Relaxed surfaces of NiZn4Cu4 (I4/mmm)

Miller indices refer to the conventional cell with roughly a = 7.8 Å, c = 3.7 Å. A slab's termination, or an adsorbate's site, needn't be the most stable one. Unless it was free, the lattice is the bulk crystal's, which may come from another functional.

A (301) slab (20 Cu, 5 Ni and 20 Zn atoms), relaxed in r2SCAN:
45
Lattice="7.7071 0 0 3.7452 6.736 0 0 0 22.592" pbc="T T F"
Zn 5.02 1.45 6.937
Zn 3.707 3.683 6.937
Zn 7.668 1.495 6.999
Zn 5.033 5.976 6.999
Cu 6.317 3.715 7.146
Cu 8.889 3.73 7.124
Cu 7.58 5.956 7.124
Cu 10.145 5.967 7.133
Ni 2.492 1.466 7.246
Ni 0.014 0.008 9.204
Zn 5.157 0.004 9.192
Cu 6.379 2.245 9.175
Zn 8.937 2.224 9.203
Cu 3.84 2.259 9.202
Zn 2.51 4.505 9.192
Cu 5.062 4.484 9.175
Cu 7.631 4.488 9.197
Zn 6.287 6.73 9.203
Cu 1.324 0.779 11.327
Cu 3.884 0.787 11.296
Zn 6.462 0.757 11.273
Cu 2.575 3.012 11.296
Cu 5.134 3.02 11.265
Zn 7.704 3.042 11.319
Zn 3.802 5.28 11.273
Zn 6.402 5.255 11.319
Ni 8.956 5.267 11.296
Cu 2.618 1.54 13.39
Zn 5.229 1.575 13.389
Cu 7.787 1.554 13.417
Zn 3.917 3.805 13.389
Ni 6.445 3.791 13.388
Zn 9.009 3.795 13.4
Zn 7.694 6.03 13.4
Cu 10.28 6.047 13.395
Cu 5.142 6.051 13.417
Ni 3.967 2.333 15.346
Cu 0.142 0.084 15.446
Cu 5.277 0.068 15.468
Cu 2.624 4.579 15.468
Cu 7.766 4.568 15.459
Zn 6.498 2.304 15.594
Zn 5.171 4.559 15.594
Zn 2.752 0.116 15.655
Zn 1.438 2.349 15.655

A (301) slab with H added as an adsorbate (20 Cu, 1 H, 5 Ni and 20 Zn atoms), relaxed in r2SCAN with the first 27 atoms held:
46
Lattice="7.7071 0 0 3.7452 6.736 0 0 0 22.592" pbc="T T F"
Zn 5.02 1.45 5.687
Zn 7.668 1.495 5.749
Zn 3.707 3.683 5.687
Zn 5.033 5.976 5.749
Cu 6.317 3.715 5.896
Cu 8.889 3.73 5.874
Cu 7.58 5.956 5.874
Cu 10.145 5.967 5.883
Ni 2.492 1.466 5.996
Zn 5.157 0.004 7.942
Cu 6.379 2.245 7.925
Zn 2.51 4.505 7.942
Cu 5.062 4.484 7.925
Cu 7.631 4.488 7.947
Ni 0.014 0.008 7.954
Zn 8.937 2.224 7.953
Cu 3.84 2.259 7.952
Zn 6.287 6.73 7.953
Cu 3.884 0.787 10.046
Zn 6.462 0.757 10.023
Cu 2.575 3.012 10.046
Cu 5.134 3.02 10.015
Zn 3.802 5.28 10.023
Ni 8.956 5.267 10.046
Cu 1.324 0.779 10.077
Zn 7.704 3.042 10.069
Zn 6.402 5.255 10.069
Zn 5.224 1.575 12.118
Zn 9.009 3.796 12.134
Cu 5.14 6.049 12.146
Cu 2.617 1.545 12.164
Cu 7.776 1.553 12.171
Zn 3.915 3.797 12.151
Ni 6.439 3.777 12.152
Zn 7.698 6.036 12.161
Cu 10.269 6.057 12.161
Ni 4.003 2.313 14.144
Cu 0.179 0.085 14.193
Cu 2.638 4.582 14.213
Cu 7.782 4.572 14.21
Cu 5.289 0.074 14.265
Zn 5.191 4.582 14.34
Zn 2.741 0.101 14.406
Zn 6.566 2.333 14.35
Zn 1.453 2.358 14.437
H 4.99 1.558 15.164

A (301) slab with H added as an adsorbate (20 Cu, 1 H, 5 Ni and 20 Zn atoms), relaxed in r2SCAN with the first 27 atoms held:
46
Lattice="7.7071 0 0 3.7452 6.736 0 0 0 22.592" pbc="T T F"
Zn 5.02 1.45 5.687
Zn 7.668 1.495 5.749
Zn 3.707 3.683 5.687
Zn 5.033 5.976 5.749
Cu 6.317 3.715 5.896
Cu 8.889 3.73 5.874
Cu 7.58 5.956 5.874
Cu 10.145 5.967 5.883
Ni 2.492 1.466 5.996
Zn 5.157 0.004 7.942
Cu 6.379 2.245 7.925
Zn 2.51 4.505 7.942
Cu 5.062 4.484 7.925
Cu 7.631 4.488 7.947
Ni 0.014 0.008 7.954
Zn 8.937 2.224 7.953
Cu 3.84 2.259 7.952
Zn 6.287 6.73 7.953
Cu 3.884 0.787 10.046
Zn 6.462 0.757 10.023
Cu 2.575 3.012 10.046
Cu 5.134 3.02 10.015
Zn 3.802 5.28 10.023
Ni 8.956 5.267 10.046
Cu 1.324 0.779 10.077
Zn 7.704 3.042 10.069
Zn 6.402 5.255 10.069
Cu 2.609 1.534 12.129
Zn 9.012 3.794 12.145
Zn 7.695 6.033 12.145
Cu 10.278 6.045 12.142
Cu 7.785 1.55 12.161
Zn 5.232 1.568 12.151
Zn 3.913 3.811 12.151
Ni 6.471 3.806 12.184
Cu 5.138 6.051 12.161
Ni 3.931 2.312 14.089
Cu 0.139 0.082 14.196
Cu 7.739 4.552 14.249
Cu 5.25 0.078 14.28
Cu 2.619 4.55 14.28
Zn 2.709 0.111 14.423
Zn 1.414 2.313 14.423
Zn 6.477 2.292 14.364
Zn 5.151 4.547 14.364
H 8.991 5.288 15.117

A (301) slab with H added as an adsorbate (20 Cu, 1 H, 5 Ni and 20 Zn atoms), relaxed in r2SCAN with the first 27 atoms held:
46
Lattice="7.7071 0 0 3.7452 6.736 0 0 0 22.592" pbc="T T F"
Zn 5.02 1.45 5.687
Zn 7.668 1.495 5.749
Zn 3.707 3.683 5.687
Zn 5.033 5.976 5.749
Cu 6.317 3.715 5.896
Cu 8.889 3.73 5.874
Cu 7.58 5.956 5.874
Cu 10.145 5.967 5.883
Ni 2.492 1.466 5.996
Zn 5.157 0.004 7.942
Cu 6.379 2.245 7.925
Zn 2.51 4.505 7.942
Cu 5.062 4.484 7.925
Cu 7.631 4.488 7.947
Ni 0.014 0.008 7.954
Zn 8.937 2.224 7.953
Cu 3.84 2.259 7.952
Zn 6.287 6.73 7.953
Cu 3.884 0.787 10.046
Zn 6.462 0.757 10.023
Cu 2.575 3.012 10.046
Cu 5.134 3.02 10.015
Zn 3.802 5.28 10.023
Ni 8.956 5.267 10.046
Cu 1.324 0.779 10.077
Zn 7.704 3.042 10.069
Zn 6.402 5.255 10.069
Cu 2.625 1.544 12.118
Zn 5.243 1.565 12.149
Zn 3.915 3.822 12.149
Ni 6.449 3.793 12.124
Cu 10.287 6.05 12.109
Cu 7.795 1.548 12.192
Zn 9.022 3.806 12.167
Zn 7.71 6.036 12.167
Cu 5.141 6.061 12.192
Ni 3.957 2.327 14.076
Cu 7.744 4.555 14.21
Cu 0.136 0.08 14.258
Cu 5.278 0.078 14.289
Zn 6.496 2.32 14.345
Cu 2.633 4.575 14.289
Zn 5.185 4.55 14.345
Zn 2.745 0.113 14.404
Zn 1.433 2.345 14.404
H 10.318 6.069 15.149

A (301) slab with H added as an adsorbate (20 Cu, 1 H, 5 Ni and 20 Zn atoms), relaxed in r2SCAN with the first 27 atoms held:
46
Lattice="7.7071 0 0 3.7452 6.736 0 0 0 22.592" pbc="T T F"
Zn 5.02 1.45 5.687
Zn 7.668 1.495 5.749
Zn 3.707 3.683 5.687
Zn 5.033 5.976 5.749
Cu 6.317 3.715 5.896
Cu 8.889 3.73 5.874
Cu 7.58 5.956 5.874
Cu 10.145 5.967 5.883
Ni 2.492 1.466 5.996
Zn 5.157 0.004 7.942
Cu 6.379 2.245 7.925
Zn 2.51 4.505 7.942
Cu 5.062 4.484 7.925
Cu 7.631 4.488 7.947
Ni 0.014 0.008 7.954
Zn 8.937 2.224 7.953
Cu 3.84 2.259 7.952
Zn 6.287 6.73 7.953
Cu 3.884 0.787 10.046
Zn 6.462 0.757 10.023
Cu 2.575 3.012 10.046
Cu 5.134 3.02 10.015
Zn 3.802 5.28 10.023
Ni 8.956 5.267 10.046
Cu 1.324 0.779 10.077
Zn 7.704 3.042 10.069
Zn 6.402 5.255 10.069
Zn 5.223 1.578 12.133
Zn 3.917 3.798 12.133
Ni 6.442 3.789 12.148
Zn 9.007 3.788 12.146
Zn 7.688 6.032 12.146
Cu 10.276 6.044 12.138
Cu 2.612 1.536 12.19
Cu 7.774 1.549 12.168
Cu 5.131 6.042 12.168
Ni 3.976 2.339 14.139
Cu 5.27 0.048 14.203
Cu 0.144 0.085 14.207
Cu 2.602 4.583 14.203
Cu 7.76 4.564 14.209
Zn 2.743 0.096 14.449
Zn 6.524 2.288 14.37
Zn 1.417 2.351 14.449
Zn 5.17 4.59 14.37
H 4.879 2.869 15.296

A (301) slab with S added as an adsorbate (20 Cu, 5 Ni, 1 S and 20 Zn atoms), relaxed in r2SCAN with the first 27 atoms held:
46
Lattice="7.7071 0 0 3.7452 6.736 0 0 0 22.592" pbc="T T F"
Zn 5.02 1.45 5.687
Zn 7.668 1.495 5.749
Zn 3.707 3.683 5.687
Zn 5.033 5.976 5.749
Cu 6.317 3.715 5.896
Cu 8.889 3.73 5.874
Cu 7.58 5.956 5.874
Cu 10.145 5.967 5.883
Ni 2.492 1.466 5.996
Zn 5.157 0.004 7.942
Cu 6.379 2.245 7.925
Zn 2.51 4.505 7.942
Cu 5.062 4.484 7.925
Cu 7.631 4.488 7.947
Ni 0.014 0.008 7.954
Zn 8.937 2.224 7.953
Cu 3.84 2.259 7.952
Zn 6.287 6.73 7.953
Cu 3.884 0.787 10.046
Zn 6.462 0.757 10.023
Cu 2.575 3.012 10.046
Cu 5.134 3.02 10.015
Zn 3.802 5.28 10.023
Ni 8.956 5.267 10.046
Cu 1.324 0.779 10.077
Zn 7.704 3.042 10.069
Zn 6.402 5.255 10.069
Cu 2.631 1.525 12.145
Zn 5.26 1.582 12.121
Cu 7.817 1.552 12.144
Ni 6.439 3.802 12.149
Zn 7.714 6.04 12.125
Zn 3.924 3.778 12.18
Zn 9.03 3.8 12.164
Cu 5.144 6.019 12.186
Cu 10.314 6.023 12.154
Cu 0.18 0.14 14.202
Cu 5.301 0.064 14.178
Ni 4.009 2.19 14.153
Cu 7.753 4.576 14.198
Zn 6.58 2.307 14.314
Cu 2.589 4.657 14.275
Zn 2.752 0.069 14.417
Zn 5.237 4.593 14.447
Zn 1.465 2.352 14.452
S 3.675 3.494 15.836

A (301) slab with S added as an adsorbate (20 Cu, 5 Ni, 1 S and 20 Zn atoms), relaxed in r2SCAN with the first 27 atoms held:
46
Lattice="7.7071 0 0 3.7452 6.736 0 0 0 22.592" pbc="T T F"
Zn 5.02 1.45 5.687
Zn 7.668 1.495 5.749
Zn 3.707 3.683 5.687
Zn 5.033 5.976 5.749
Cu 6.317 3.715 5.896
Cu 8.889 3.73 5.874
Cu 7.58 5.956 5.874
Cu 10.145 5.967 5.883
Ni 2.492 1.466 5.996
Zn 5.157 0.004 7.942
Cu 6.379 2.245 7.925
Zn 2.51 4.505 7.942
Cu 5.062 4.484 7.925
Cu 7.631 4.488 7.947
Ni 0.014 0.008 7.954
Zn 8.937 2.224 7.953
Cu 3.84 2.259 7.952
Zn 6.287 6.73 7.953
Cu 3.884 0.787 10.046
Zn 6.462 0.757 10.023
Cu 2.575 3.012 10.046
Cu 5.134 3.02 10.015
Zn 3.802 5.28 10.023
Ni 8.956 5.267 10.046
Cu 1.324 0.779 10.077
Zn 7.704 3.042 10.069
Zn 6.402 5.255 10.069
Cu 2.603 1.531 12.13
Zn 9.027 3.79 12.137
Zn 7.699 6.048 12.137
Cu 10.279 6.046 12.147
Zn 5.225 1.595 12.158
Cu 7.758 1.56 12.17
Zn 3.933 3.791 12.158
Ni 6.466 3.803 12.152
Cu 5.134 6.022 12.17
Ni 3.833 2.254 14.146
Cu 5.273 0.05 14.21
Cu 0.141 0.083 14.181
Cu 2.606 4.584 14.21
Cu 7.798 4.587 14.187
Zn 2.728 0.093 14.397
Zn 1.407 2.339 14.397
Zn 6.602 2.278 14.394
Zn 5.199 4.663 14.394
S 4.944 2.908 15.87

A (301) slab with S added as an adsorbate (20 Cu, 5 Ni, 1 S and 20 Zn atoms), relaxed in r2SCAN with the first 27 atoms held:
46
Lattice="7.7071 0 0 3.7452 6.736 0 0 0 22.592" pbc="T T F"
Zn 5.02 1.45 5.687
Zn 7.668 1.495 5.749
Zn 3.707 3.683 5.687
Zn 5.033 5.976 5.749
Cu 6.317 3.715 5.896
Cu 8.889 3.73 5.874
Cu 7.58 5.956 5.874
Cu 10.145 5.967 5.883
Ni 2.492 1.466 5.996
Zn 5.157 0.004 7.942
Cu 6.379 2.245 7.925
Zn 2.51 4.505 7.942
Cu 5.062 4.484 7.925
Cu 7.631 4.488 7.947
Ni 0.014 0.008 7.954
Zn 8.937 2.224 7.953
Cu 3.84 2.259 7.952
Zn 6.287 6.73 7.953
Cu 3.884 0.787 10.046
Zn 6.462 0.757 10.023
Cu 2.575 3.012 10.046
Cu 5.134 3.02 10.015
Zn 3.802 5.28 10.023
Ni 8.956 5.267 10.046
Cu 1.324 0.779 10.077
Zn 7.704 3.042 10.069
Zn 6.402 5.255 10.069
Cu 2.613 1.537 12.114
Zn 5.226 1.55 12.134
Zn 3.895 3.814 12.134
Cu 7.782 1.549 12.166
Ni 6.458 3.799 12.161
Zn 9.007 3.796 12.154
Cu 5.135 6.049 12.166
Zn 7.695 6.027 12.154
Cu 10.276 6.044 12.155
Ni 3.935 2.314 14.053
Cu 0.145 0.085 14.214
Cu 7.655 4.503 14.237
Cu 5.246 0.151 14.294
Zn 6.472 2.293 14.316
Cu 2.681 4.511 14.294
Zn 5.149 4.542 14.316
Zn 2.696 0.118 14.387
Zn 1.413 2.299 14.387
S 8.978 5.281 15.827
